Relaxed structures from a DFT study of Sc(Me-amd)2 adsorbed on Al/Sc-terminated Al3Sc(111)

They can include metastable forms and reference structures, such as a clean host or a free molecule. Learned potentials proposed many of the starting structures, and made any amorphous part.

A slab (Al84C8H18N4Sc29), relaxed in rev-vdW-DF2 with the first 56 atoms held:
143
Lattice="15.3199 0 0 -7.66 13.2674 0 0 0 25" pbc="T T F"
Sc 0 0 6
Al 7.66 0 6
Al 2.736 0.948 6
Al 10.396 0.948 6
Sc 5.471 1.895 6
Al 13.131 1.895 6
Al 0.547 2.843 6
Al 8.207 2.843 6
Al 3.283 3.791 6
Sc 10.943 3.791 6
Al -1.641 4.738 6
Al 6.019 4.738 6
Sc 1.094 5.686 6
Al 8.754 5.686 6
Al -3.83 6.634 6
Al 3.83 6.634 6
Al -1.094 7.581 6
Sc 6.566 7.581 6
Al 1.641 8.529 6
Al 9.301 8.529 6
Sc -3.283 9.477 6
Al 4.377 9.477 6
Al -0.547 10.424 6
Al 7.113 10.424 6
Al -5.471 11.372 6
Sc 2.189 11.372 6
Al -2.736 12.32 6
Al 4.924 12.32 6
Al 6.019 0.316 8.364
Al 13.678 0.316 8.364
Al 1.094 1.264 8.364
Sc 8.754 1.264 8.364
Al 3.83 2.211 8.364
Al 11.49 2.211 8.364
Sc -1.094 3.159 8.364
Al 6.566 3.159 8.364
Al 1.641 4.107 8.364
Al 9.301 4.107 8.364
Sc 4.377 5.054 8.364
Al 12.037 5.054 8.364
Al -0.547 6.002 8.364
Al 7.113 6.002 8.364
Al 2.189 6.95 8.364
Sc 9.848 6.95 8.364
Al -2.736 7.897 8.364
Al 4.924 7.897 8.364
Sc 0 8.845 8.364
Al 7.66 8.845 8.364
Al -4.924 9.793 8.364
Al 2.736 9.793 8.364
Al -2.189 10.74 8.364
Sc 5.471 10.74 8.364
Al 0.547 11.688 8.364
Al 8.207 11.688 8.364
Sc -4.377 12.636 8.364
Al 3.283 12.636 8.364
Sc 8.793 10.109 10.643
Sc 12.028 0.63 10.717
Sc 2.198 2.54 10.722
Sc 7.66 4.416 10.714
Sc -2.187 6.31 10.723
Sc 3.276 8.216 10.718
Sc -1.095 12.008 10.721
Al 4.348 0.61 10.793
Al -0.538 1.58 10.837
Al 7.138 1.577 10.781
Al 9.824 2.504 10.777
Al 4.918 3.518 10.789
Al 12.621 3.463 10.781
Al -0.023 4.387 10.793
Al 2.777 5.372 10.79
Al 10.38 5.403 10.779
Al 0.534 7.289 10.78
Al 8.216 7.259 10.826
Al -4.389 8.179 10.775
Al 6.018 9.139 10.754
Al -1.607 9.153 10.777
Al 1.068 10.09 10.771
Al 3.878 11.049 10.778
Al -3.824 11.095 10.769
Al 6.565 12.022 10.762
Al -6.005 12.968 10.829
Al 1.621 12.982 10.77
Al 5.475 6.316 10.854
Al 7.176 10.405 12.874
Sc 5.464 1.904 13.077
Sc 10.934 3.797 13.067
Sc 1.089 5.682 13.076
Sc -3.271 9.479 13.059
Sc 2.167 11.381 13.057
Al 13.117 1.934 13.191
Al 8.771 5.706 13.222
Al 3.807 6.614 13.239
Al 1.609 8.536 13.248
Al 9.348 8.538 13.179
Al 4.35 9.527 13.165
Al -5.415 11.368 13.165
Al 4.875 12.296 13.185
Al 7.66 0.024 13.264
Al 2.727 0.933 13.284
Al 10.362 0.959 13.262
Al 0.534 2.833 13.279
Al 8.2 2.834 13.26
Al 3.293 3.808 13.265
Al -1.635 4.717 13.264
Al 6.007 4.752 13.281
Al 11.473 6.639 13.263
Al -1.086 7.596 13.268
Al -0.549 10.413 13.262
Al -2.746 12.334 13.266
Sc 6.546 7.676 13.421
Sc 7.609 13.189 13.384
Sc 6.369 10.528 15.427
H 8.265 7.257 15.822
N 6.378 8.189 15.763
N 7.167 12.647 15.759
H 13.241 0.746 15.924
H -0.503 1.482 16.266
N 4.648 9.544 16.313
H -4.884 10.445 16.302
C 14.219 0.562 16.394
H 6.957 6.212 16.401
C 7.325 7.252 16.393
C 5.199 8.35 16.442
H 2.547 9.233 16.37
N 8.348 10.817 16.354
C 8.273 12.133 16.394
H 3.095 10.907 16.587
H 9.414 9.052 16.698
H 1.502 0.786 16.834
H 4.736 6.28 16.76
C 3.328 9.862 16.833
C -5.791 10.131 16.849
H -5.013 12.691 16.77
C -6.024 12.995 17.08
C 4.614 7.244 17.274
H 7.559 7.547 17.434
H 14.055 0.402 17.476
H 3.548 7.41 17.466
H 3.272 9.746 17.929
H -5.627 10.318 17.925
H 5.131 7.174 18.245
H -6.083 12.869 18.174

A slab (Al84C8H18N4Sc29), relaxed in rev-vdW-DF2 with the first 56 atoms held:
143
Lattice="15.3199 0 0 -7.66 13.2674 0 0 0 25" pbc="T T F"
Sc 0 0 6
Al 7.66 0 6
Al 2.736 0.948 6
Al 10.396 0.948 6
Sc 5.471 1.895 6
Al 13.131 1.895 6
Al 0.547 2.843 6
Al 8.207 2.843 6
Al 3.283 3.791 6
Sc 10.943 3.791 6
Al -1.641 4.738 6
Al 6.019 4.738 6
Sc 1.094 5.686 6
Al 8.754 5.686 6
Al -3.83 6.634 6
Al 3.83 6.634 6
Al -1.094 7.581 6
Sc 6.566 7.581 6
Al 1.641 8.529 6
Al 9.301 8.529 6
Sc -3.283 9.477 6
Al 4.377 9.477 6
Al -0.547 10.424 6
Al 7.113 10.424 6
Al -5.471 11.372 6
Sc 2.189 11.372 6
Al -2.736 12.32 6
Al 4.924 12.32 6
Al 6.019 0.316 8.364
Al 13.678 0.316 8.364
Al 1.094 1.264 8.364
Sc 8.754 1.264 8.364
Al 3.83 2.211 8.364
Al 11.49 2.211 8.364
Sc -1.094 3.159 8.364
Al 6.566 3.159 8.364
Al 1.641 4.107 8.364
Al 9.301 4.107 8.364
Sc 4.377 5.054 8.364
Al 12.037 5.054 8.364
Al -0.547 6.002 8.364
Al 7.113 6.002 8.364
Al 2.189 6.95 8.364
Sc 9.848 6.95 8.364
Al -2.736 7.897 8.364
Al 4.924 7.897 8.364
Sc 0 8.845 8.364
Al 7.66 8.845 8.364
Al -4.924 9.793 8.364
Al 2.736 9.793 8.364
Al -2.189 10.74 8.364
Sc 5.471 10.74 8.364
Al 0.547 11.688 8.364
Al 8.207 11.688 8.364
Sc -4.377 12.636 8.364
Al 3.283 12.636 8.364
Sc 12.027 0.627 10.707
Sc 2.203 2.539 10.698
Sc 7.663 4.427 10.724
Sc -2.184 6.314 10.737
Sc 3.285 8.219 10.725
Sc 8.757 10.101 10.713
Sc -1.1 12.004 10.726
Al 4.355 0.608 10.778
Al -0.541 1.575 10.783
Al 7.146 1.575 10.779
Al 9.82 2.51 10.767
Al 4.926 3.51 10.771
Al 12.623 3.47 10.766
Al -0.022 4.4 10.771
Al 2.774 5.38 10.77
Al 10.387 5.397 10.772
Al 5.455 6.301 10.783
Al 0.541 7.295 10.779
Al 8.242 7.26 10.781
Al -4.392 8.188 10.779
Al -1.609 9.154 10.784
Al 6.012 9.201 10.787
Al 1.073 10.087 10.779
Al 3.869 11.048 10.781
Al -3.847 11.091 10.782
Al 6.571 11.998 10.832
Al -6.014 12.95 10.826
Al 1.622 12.977 10.773
Sc 5.48 1.903 13.064
Al 13.072 1.911 13.089
Al 0.603 2.878 13.102
Sc 10.94 3.797 13.06
Sc 1.098 5.69 13.066
Sc 6.57 7.586 13.073
Sc -3.283 9.48 13.07
Sc 2.179 11.369 13.063
Al 2.783 0.95 13.177
Al 10.351 0.953 13.219
Al 3.32 3.825 13.224
Al -5.454 11.383 13.227
Al 4.891 12.268 13.185
Al 7.665 0.017 13.266
Al 8.212 2.831 13.263
Al -1.636 4.724 13.264
Al 6.01 4.751 13.262
Al 8.767 5.707 13.264
Al 3.837 6.623 13.268
Al 11.467 6.643 13.254
Al -1.079 7.603 13.267
Al 1.627 8.532 13.27
Al 9.306 8.514 13.258
Al 4.388 9.488 13.269
Al -0.543 10.407 13.262
Al 7.103 10.425 13.26
Al -2.757 12.327 13.263
Sc -0.025 0.064 13.392
Sc -0.88 2.602 15.591
N -0.184 0.366 15.688
H 1.911 0.215 15.836
H 11.151 0.145 16.331
N 13.063 1.062 16.265
H -2.043 6.29 16.319
C 13.957 0.102 16.351
H 2.574 4.202 16.395
H -6.588 12.013 16.363
C -6.64 13.116 16.365
H 12.003 5.083 16.579
H 0.502 6.478 16.61
H 11.192 1.888 16.666
H 2.514 2.456 16.687
H 6.654 11.277 16.69
C 11.73 0.944 16.828
N -1.393 4.311 16.802
N 0.657 3.381 16.878
C -2.328 5.41 16.927
C 2.1 3.418 17.015
C -0.093 4.478 17.084
C 6.1 12.109 17.143
H 5.037 11.842 17.19
H 1.074 0.207 17.41
C 0.471 5.811 17.491
H 11.755 0.74 17.911
H 1.485 5.727 17.894
H -2.436 5.741 17.977
H 2.411 3.573 18.064
H -0.175 6.297 18.234
H 6.463 12.241 18.176

A slab (Al84C8H18N4Sc29), relaxed in rev-vdW-DF2 with the first 56 atoms held:
143
Lattice="15.3199 0 0 -7.66 13.2674 0 0 0 25" pbc="T T F"
Sc 0 0 6
Al 7.66 0 6
Al 2.736 0.948 6
Al 10.396 0.948 6
Sc 5.471 1.895 6
Al 13.131 1.895 6
Al 0.547 2.843 6
Al 8.207 2.843 6
Al 3.283 3.791 6
Sc 10.943 3.791 6
Al -1.641 4.738 6
Al 6.019 4.738 6
Sc 1.094 5.686 6
Al 8.754 5.686 6
Al -3.83 6.634 6
Al 3.83 6.634 6
Al -1.094 7.581 6
Sc 6.566 7.581 6
Al 1.641 8.529 6
Al 9.301 8.529 6
Sc -3.283 9.477 6
Al 4.377 9.477 6
Al -0.547 10.424 6
Al 7.113 10.424 6
Al -5.471 11.372 6
Sc 2.189 11.372 6
Al -2.736 12.32 6
Al 4.924 12.32 6
Al 6.019 0.316 8.364
Al 13.678 0.316 8.364
Al 1.094 1.264 8.364
Sc 8.754 1.264 8.364
Al 3.83 2.211 8.364
Al 11.49 2.211 8.364
Sc -1.094 3.159 8.364
Al 6.566 3.159 8.364
Al 1.641 4.107 8.364
Al 9.301 4.107 8.364
Sc 4.377 5.054 8.364
Al 12.037 5.054 8.364
Al -0.547 6.002 8.364
Al 7.113 6.002 8.364
Al 2.189 6.95 8.364
Sc 9.848 6.95 8.364
Al -2.736 7.897 8.364
Al 4.924 7.897 8.364
Sc 0 8.845 8.364
Al 7.66 8.845 8.364
Al -4.924 9.793 8.364
Al 2.736 9.793 8.364
Al -2.189 10.74 8.364
Sc 5.471 10.74 8.364
Al 0.547 11.688 8.364
Al 8.207 11.688 8.364
Sc -4.377 12.636 8.364
Al 3.283 12.636 8.364
Sc 12.048 0.628 10.709
Sc 2.188 2.529 10.725
Sc 7.648 4.432 10.698
Sc -2.178 6.326 10.713
Sc 3.283 8.216 10.723
Sc 8.762 10.105 10.726
Sc -1.088 12.011 10.737
Al 4.359 0.613 10.783
Al -0.551 1.613 10.777
Al 7.153 1.575 10.773
Al 9.854 2.536 10.786
Al 4.905 3.5 10.767
Al 12.595 3.483 10.831
Al -0.028 4.396 10.791
Al 2.768 5.367 10.782
Al 10.402 5.374 10.824
Al 5.443 6.303 10.775
Al 0.542 7.295 10.777
Al 8.248 7.26 10.779
Al -4.395 8.183 10.783
Al -1.604 9.163 10.78
Al 6.013 9.189 10.775
Al 1.078 10.088 10.776
Al 3.866 11.044 10.767
Al -3.834 11.084 10.779
Al 6.555 11.974 10.777
Al -5.981 12.946 10.78
Al 1.633 12.985 10.765
Al 10.415 0.895 13.094
Sc 5.476 1.902 13.067
Al 8.159 2.883 13.098
Sc 1.097 5.691 13.072
Sc 6.563 7.589 13.064
Sc -3.277 9.478 13.069
Sc 2.192 11.371 13.061
Sc -7.644 13.263 13.065
Al 13.204 1.897 13.184
Al 5.98 4.761 13.222
Al 8.736 5.73 13.187
Al -3.837 6.651 13.217
Al 4.948 12.283 13.219
Al 7.676 0.019 13.269
Al 2.748 0.937 13.269
Al 0.545 2.852 13.268
Al 3.295 3.811 13.27
Al -1.624 4.732 13.255
Al 3.831 6.623 13.261
Al -1.076 7.599 13.26
Al 1.629 8.536 13.262
Al 9.314 8.51 13.262
Al 4.392 9.494 13.263
Al -0.536 10.404 13.256
Al 7.106 10.427 13.265
Al -5.451 11.392 13.263
Al -2.751 12.33 13.265
Sc 10.914 3.741 13.39
Sc 9.121 1.775 15.595
N 10.777 3.431 15.684
H 9.969 5.371 15.817
H 12.826 0.005 16.334
N 11.125 1.271 16.26
C 11.56 2.509 16.345
H -1.32 12.357 16.342
H 6.147 4.158 16.386
C 10.691 4.741 16.356
H 11.652 5.283 16.363
H 5.038 1.242 16.633
H -2.049 3.771 16.649
H 0.329 11.759 16.608
H 7.735 4.884 16.678
H 3.602 12.497 16.654
C 11.846 0.144 16.824
N 7.821 0.56 16.812
N 7.735 2.809 16.875
C -0.405 12.501 16.95
C 7.058 4.085 17.009
C 7.09 1.65 17.087
C 12.77 2.92 17.132
H 13.483 2.091 17.215
H 10.335 4.632 17.397
C 5.646 1.558 17.499
H 12.005 0.256 17.909
H 5.255 2.513 17.863
H -0.653 12.267 18.001
H 6.779 4.297 18.057
H 12.483 3.227 18.151
H 5.513 0.792 18.276

A slab (Al84C8H18N4Sc29), relaxed in rev-vdW-DF2 with the first 56 atoms held:
143
Lattice="15.3199 0 0 -7.66 13.2674 0 0 0 25" pbc="T T F"
Sc 0 0 6
Al 7.66 0 6
Al 2.736 0.948 6
Al 10.396 0.948 6
Sc 5.471 1.895 6
Al 13.131 1.895 6
Al 0.547 2.843 6
Al 8.207 2.843 6
Al 3.283 3.791 6
Sc 10.943 3.791 6
Al -1.641 4.738 6
Al 6.019 4.738 6
Sc 1.094 5.686 6
Al 8.754 5.686 6
Al -3.83 6.634 6
Al 3.83 6.634 6
Al -1.094 7.581 6
Sc 6.566 7.581 6
Al 1.641 8.529 6
Al 9.301 8.529 6
Sc -3.283 9.477 6
Al 4.377 9.477 6
Al -0.547 10.424 6
Al 7.113 10.424 6
Al -5.471 11.372 6
Sc 2.189 11.372 6
Al -2.736 12.32 6
Al 4.924 12.32 6
Al 6.019 0.316 8.364
Al 13.678 0.316 8.364
Al 1.094 1.264 8.364
Sc 8.754 1.264 8.364
Al 3.83 2.211 8.364
Al 11.49 2.211 8.364
Sc -1.094 3.159 8.364
Al 6.566 3.159 8.364
Al 1.641 4.107 8.364
Al 9.301 4.107 8.364
Sc 4.377 5.054 8.364
Al 12.037 5.054 8.364
Al -0.547 6.002 8.364
Al 7.113 6.002 8.364
Al 2.189 6.95 8.364
Sc 9.848 6.95 8.364
Al -2.736 7.897 8.364
Al 4.924 7.897 8.364
Sc 0 8.845 8.364
Al 7.66 8.845 8.364
Al -4.924 9.793 8.364
Al 2.736 9.793 8.364
Al -2.189 10.74 8.364
Sc 5.471 10.74 8.364
Al 0.547 11.688 8.364
Al 8.207 11.688 8.364
Sc -4.377 12.636 8.364
Al 3.283 12.636 8.364
Sc 12.046 0.648 10.71
Sc 2.193 2.53 10.725
Sc 7.665 4.417 10.721
Sc -2.197 6.317 10.715
Sc 3.287 8.205 10.681
Sc 8.759 10.113 10.716
Sc -1.1 12.009 10.71
Al 4.357 0.613 10.78
Al -0.549 1.617 10.775
Al 7.156 1.569 10.785
Al 9.827 2.496 10.791
Al 4.92 3.5 10.781
Al 12.62 3.475 10.783
Al -0.015 4.409 10.79
Al 2.772 5.362 10.792
Al 10.385 5.395 10.779
Al 5.458 6.292 10.785
Al 0.533 7.284 10.766
Al 8.236 7.261 10.785
Al -4.402 8.191 10.78
Al -1.606 9.153 10.775
Al 6.017 9.185 10.764
Al 1.097 10.115 10.807
Al -3.843 11.086 10.773
Al 3.833 11.065 10.814
Al 6.543 11.984 10.779
Al -5.983 12.952 10.778
Al 1.649 12.953 10.832
Sc 0.012 0.014 13.062
Sc 5.474 1.898 13.07
Sc 10.948 3.793 13.072
Sc 1.099 5.696 13.088
Sc 6.566 7.585 13.08
Al 1.56 8.504 13.088
Sc -3.296 9.478 13.062
Al 4.467 9.508 13.102
Al 7.667 0.035 13.216
Al 6.004 4.745 13.248
Al -1.113 7.588 13.244
Al -0.591 10.386 13.168
Al 7.122 10.44 13.231
Al 4.969 12.333 13.197
Al 2.745 0.939 13.262
Al 10.39 0.959 13.254
Al 13.149 1.921 13.261
Al 8.217 2.83 13.264
Al 0.538 2.857 13.271
Al 3.298 3.813 13.267
Al -1.635 4.73 13.269
Al 8.766 5.703 13.264
Al 3.837 6.636 13.276
Al 11.467 6.639 13.259
Al 9.303 8.517 13.263
Al -5.459 11.396 13.262
Al -2.751 12.329 13.263
Sc 2.213 11.31 13.387
Sc 3.041 8.769 15.594
N 2.273 10.977 15.687
H 0.175 11.023 15.842
N 4.356 10.35 16.302
H 6.247 11.302 16.32
H 0.934 12.554 16.308
H 4.379 5.135 16.39
C 3.439 11.289 16.354
C 1.047 11.457 16.352
H -0.336 7.022 16.475
H 5.596 6.411 16.578
H 10.611 0.089 16.718
H 1.809 4.853 16.718
H -0.343 8.777 16.712
N 3.642 7.097 16.818
H 6.238 9.581 16.757
N 1.555 7.935 16.897
C 5.682 10.522 16.861
C 4.632 6.049 16.96
C 2.356 6.88 17.125
C 0.117 7.843 17.062
C 3.607 12.573 17.117
H 4.647 12.92 17.057
H 1.016 11.138 17.41
C 1.857 5.538 17.584
H 5.649 10.79 17.931
H 0.858 5.598 18.029
H 4.778 5.764 18.018
H -0.169 7.708 18.121
H 3.363 12.424 18.183
H 2.55 5.091 18.309
